Relaxed crystal structures

NaYMg30O32 (P4/mmm), relaxed in r2SCAN:
{"group": "P4/mmm", "cell": {"a": 8.491, "c": 8.487}, "sites": [["Na", "1a", 0, 0, 0], ["Y", "1c", 0.5, 0.5, 0], ["Mg", "1b", 0, 0, 0.5], ["Mg", "1d", 0.5, 0.5, 0.5], ["Mg", "2e", 0, 0.5, 0.5], ["Mg", "2f", 0, 0.5, 0], ["Mg", "4j", 0.2414, 0.2414, 0], ["Mg", "4k", 0.2483, 0.2483, 0.5], ["Mg", "8s", 0.2473, 0, 0.2495], ["Mg", "8t", 0.2427, 0.5, 0.2559], ["O", "2g", 0, 0, 0.263], ["O", "2h", 0.5, 0.5, 0.2597], ["O", "4i", 0, 0.5, 0.2538], ["O", "4l", 0.2617, 0, 0], ["O", "4m", 0.2523, 0, 0.5], ["O", "4n", 0.2421, 0.5, 0], ["O", "4o", 0.2496, 0.5, 0.5], ["O", "8r", 0.2508, 0.2508, 0.2498]]}

NaMg6GaO8 (P4/mmm), relaxed in r2SCAN:
{"group": "P4/mmm", "cell": {"a": 4.264, "c": 8.389}, "sites": [["Na", "1a", 0, 0, 0], ["Mg", "1c", 0.5, 0.5, 0], ["Mg", "1d", 0.5, 0.5, 0.5], ["Mg", "4i", 0, 0.5, 0.2406], ["Ga", "1b", 0, 0, 0.5], ["O", "2e", 0, 0.5, 0.5], ["O", "2f", 0, 0.5, 0], ["O", "2g", 0, 0, 0.2771], ["O", "2h", 0.5, 0.5, 0.2535]]}
